Relaxed structures: Fm-3m Fe3Al(111) on I4/mcm Co2B(110)

1 cell of Fe3Al(111) on 1 of Co2B(110), with [1-10] along [1-1-1]; the film is strained by +4.3% and −1.4% in the plane and −1.6% along its normal. The learned potential PET-MAD placed the film on the substrate, for up to three pairs of terminations. DFT then relaxed up to 6 Å on each side of the interface, with the rest of the substrate held and the rest of the film rigid, and the same atoms of each slab alone.

The interface (4 Al, 8 B, 16 Co and 12 Fe atoms), relaxed in r2SCAN+rVV10:
40
Lattice="4.0712 0 0 -1.8596 3.6217 0 0 0 40.32" pbc="T T F"
Co 0.622 2.106 7.161
Co -1.376 3.326 7.161
Co 2.588 0.905 8.332
B 0.553 0.905 8.898
B 1.659 2.716 8.898
Co -0.377 2.716 9.465
Co 3.588 0.295 10.636
Co 1.589 1.516 10.636
Co -0.377 2.716 11.806
B 0.553 0.905 12.373
B 1.659 2.716 12.373
Co 2.588 0.905 12.939
Co 0.622 2.106 14.11
Co -1.376 3.326 14.11
Co 2.596 0.901 15.285
B 0.557 0.917 15.855
B 1.65 2.707 15.854
Co -0.386 2.722 16.407
Co 3.596 0.29 17.619
Co 1.596 1.511 17.583
Co -0.413 2.739 18.752
B 0.606 1.036 19.334
B 1.567 2.61 19.334
Co 2.652 0.867 19.975
Fe -1.309 3.286 20.91
Fe 0.691 2.063 21.538
Fe 2.679 0.85 22.378
Al -1.249 3.249 23.33
Fe 0.764 2.019 24.063
Fe 2.789 0.782 24.909
Fe -1.107 3.162 25.756
Al 0.937 1.914 26.566
Fe 2.913 0.706 27.384
Fe -1.04 3.121 28.201
Fe 0.937 1.914 29.018
Al 2.913 0.706 29.836
Fe -1.04 3.121 30.653
Fe 0.937 1.914 31.471
Fe 2.913 0.706 32.288
Al -1.04 3.121 33.105

The slab of I4/mcm Co2B(110) alone (8 B and 16 Co atoms), relaxed in r2SCAN+rVV10:
24
Lattice="4.0712 0 0 -1.8596 3.6217 0 0 0 25.92" pbc="T T F"
Co 0.622 2.106 6.596
Co -1.376 3.326 6.596
Co 2.588 0.905 7.767
B 0.553 0.905 8.333
B 1.659 2.716 8.333
Co -0.377 2.716 8.9
Co 3.588 0.295 10.071
Co 1.589 1.516 10.071
Co -0.377 2.716 11.241
B 0.553 0.905 11.808
B 1.659 2.716 11.808
Co 2.588 0.905 12.375
Co 0.622 2.106 13.545
Co -1.376 3.326 13.545
Co 2.59 0.908 14.718
B 0.554 0.907 15.279
B 1.66 2.718 15.279
Co -0.376 2.719 15.87
Co 3.591 0.292 17.014
Co 1.584 1.517 17.013
Co -0.38 2.711 18.231
B 0.549 0.902 18.737
B 1.657 2.711 18.737
Co 2.581 0.894 19.254

The strained slab of Fm-3m Fe3Al(111) alone (4 Al and 12 Fe atoms), relaxed in r2SCAN+rVV10:
16
Lattice="4.0712 0 0 -1.8596 3.6217 0 0 0 25.6" pbc="T T F"
Fe -1.519 3.414 6.65
Fe 0.516 2.171 7.552
Fe 2.522 0.946 8.029
Al -1.41 3.347 9.108
Fe 0.6 2.12 9.934
Fe 2.628 0.881 10.721
Fe -1.273 3.264 11.553
Al 0.77 2.016 12.391
Fe 2.747 0.808 13.209
Fe -1.207 3.223 14.026
Fe 0.77 2.016 14.844
Al 2.747 0.808 15.661
Fe -1.207 3.223 16.478
Fe 0.77 2.016 17.296
Fe 2.747 0.808 18.113
Al -1.207 3.223 18.931

The interface (4 Al, 8 B, 16 Co and 12 Fe atoms), relaxed in r2SCAN+rVV10:
40
Lattice="4.0712 0 0 -1.8596 3.6217 0 0 0 40.32" pbc="T T F"
Co -0.377 2.716 7.014
B 0.553 0.905 7.581
B 1.659 2.716 7.581
Co 2.588 0.905 8.148
Co 0.622 2.106 9.318
Co -1.376 3.326 9.318
Co 2.588 0.905 10.489
B 0.553 0.905 11.055
B 1.659 2.716 11.055
Co -0.377 2.716 11.622
Co 3.588 0.295 12.793
Co 1.589 1.516 12.793
Co -0.377 2.716 13.963
B 0.553 0.905 14.53
B 1.659 2.716 14.53
Co 2.587 0.907 15.088
Co 0.627 2.103 16.283
Co -1.374 3.325 16.255
Co 2.578 0.912 17.409
B 0.499 0.84 18.013
B 1.693 2.795 18.013
Co -0.347 2.698 18.573
Co 1.632 1.49 19.612
Co 3.628 0.272 20.055
Fe -0.292 2.666 20.946
Fe 1.693 1.454 21.924
Fe 3.699 0.229 22.487
Al -0.238 2.633 23.459
Fe 1.771 1.407 24.338
Fe 3.811 0.161 25.107
Fe -0.079 2.538 25.926
Al 1.962 1.291 26.783
Fe 3.939 0.084 27.6
Fe -0.015 2.499 28.417
Fe 1.962 1.291 29.235
Al 3.939 0.084 30.052
Fe -0.015 2.499 30.87
Fe 1.962 1.291 31.687
Fe 3.939 0.084 32.505
Al -0.015 2.499 33.322

The slab of I4/mcm Co2B(110) alone (8 B and 16 Co atoms), relaxed in r2SCAN+rVV10:
24
Lattice="4.0712 0 0 -1.8596 3.6217 0 0 0 25.92" pbc="T T F"
Co -0.377 2.716 6.596
B 0.553 0.905 7.163
B 1.659 2.716 7.163
Co 2.588 0.905 7.729
Co 0.622 2.106 8.9
Co -1.376 3.326 8.9
Co 2.588 0.905 10.071
B 0.553 0.905 10.637
B 1.659 2.716 10.637
Co -0.377 2.716 11.204
Co 3.588 0.295 12.375
Co 1.589 1.516 12.375
Co -0.377 2.716 13.545
B 0.553 0.905 14.112
B 1.659 2.716 14.112
Co 2.59 0.904 14.669
Co 0.628 2.102 15.853
Co -1.38 3.329 15.863
Co 2.6 0.898 17.004
B 0.568 0.925 17.569
B 1.647 2.694 17.569
Co -0.385 2.721 18.305
Co 3.572 0.304 19.211
Co 1.601 1.508 19.24

The interface (4 Al, 8 B, 16 Co and 12 Fe atoms), relaxed in r2SCAN+rVV10:
40
Lattice="4.0712 0 0 -1.8596 3.6217 0 0 0 40.32" pbc="T T F"
Co 0.622 2.106 7.153
Co -1.376 3.326 7.153
Co 2.588 0.905 8.324
B 0.553 0.905 8.891
B 1.659 2.716 8.891
Co -0.377 2.716 9.457
Co 3.588 0.295 10.628
Co 1.589 1.516 10.628
Co -0.377 2.716 11.799
B 0.553 0.905 12.365
B 1.659 2.716 12.365
Co 2.588 0.905 12.932
Co 0.622 2.106 14.102
Co -1.376 3.326 14.102
Co 2.599 0.899 15.277
B 0.561 0.917 15.848
B 1.653 2.704 15.848
Co -0.383 2.72 16.409
Co 3.599 0.288 17.603
Co 1.602 1.508 17.584
Co -0.393 2.726 18.752
B 0.604 1.011 19.333
B 1.588 2.622 19.333
Co 2.637 0.876 19.93
Fe -1.321 3.293 20.981
Fe 0.658 2.084 21.334
Al 2.649 0.868 22.383
Fe -1.273 3.263 23.299
Fe 0.758 2.022 24.05
Fe 2.78 0.787 24.881
Al -1.118 3.167 25.738
Fe 0.918 1.924 26.553
Fe 2.895 0.717 27.37
Fe -1.059 3.131 28.187
Al 0.918 1.924 29.005
Fe 2.895 0.717 29.822
Fe -1.059 3.131 30.64
Fe 0.918 1.924 31.457
Al 2.895 0.717 32.274
Fe -1.059 3.131 33.092

The strained slab of Fm-3m Fe3Al(111) alone (4 Al and 12 Fe atoms), relaxed in r2SCAN+rVV10:
16
Lattice="4.0712 0 0 -1.8596 3.6217 0 0 0 25.6" pbc="T T F"
Fe -1.606 3.461 6.759
Fe 0.374 2.252 7.53
Al 2.4 1.014 8.12
Fe -1.487 3.389 9.081
Fe 0.569 2.134 9.941
Fe 2.598 0.895 10.685
Al -1.291 3.271 11.55
Fe 0.76 2.018 12.391
Fe 2.737 0.811 13.209
Fe -1.217 3.225 14.026
Al 0.76 2.018 14.844
Fe 2.737 0.811 15.661
Fe -1.217 3.225 16.478
Fe 0.76 2.018 17.296
Al 2.737 0.811 18.113
Fe -1.217 3.225 18.931
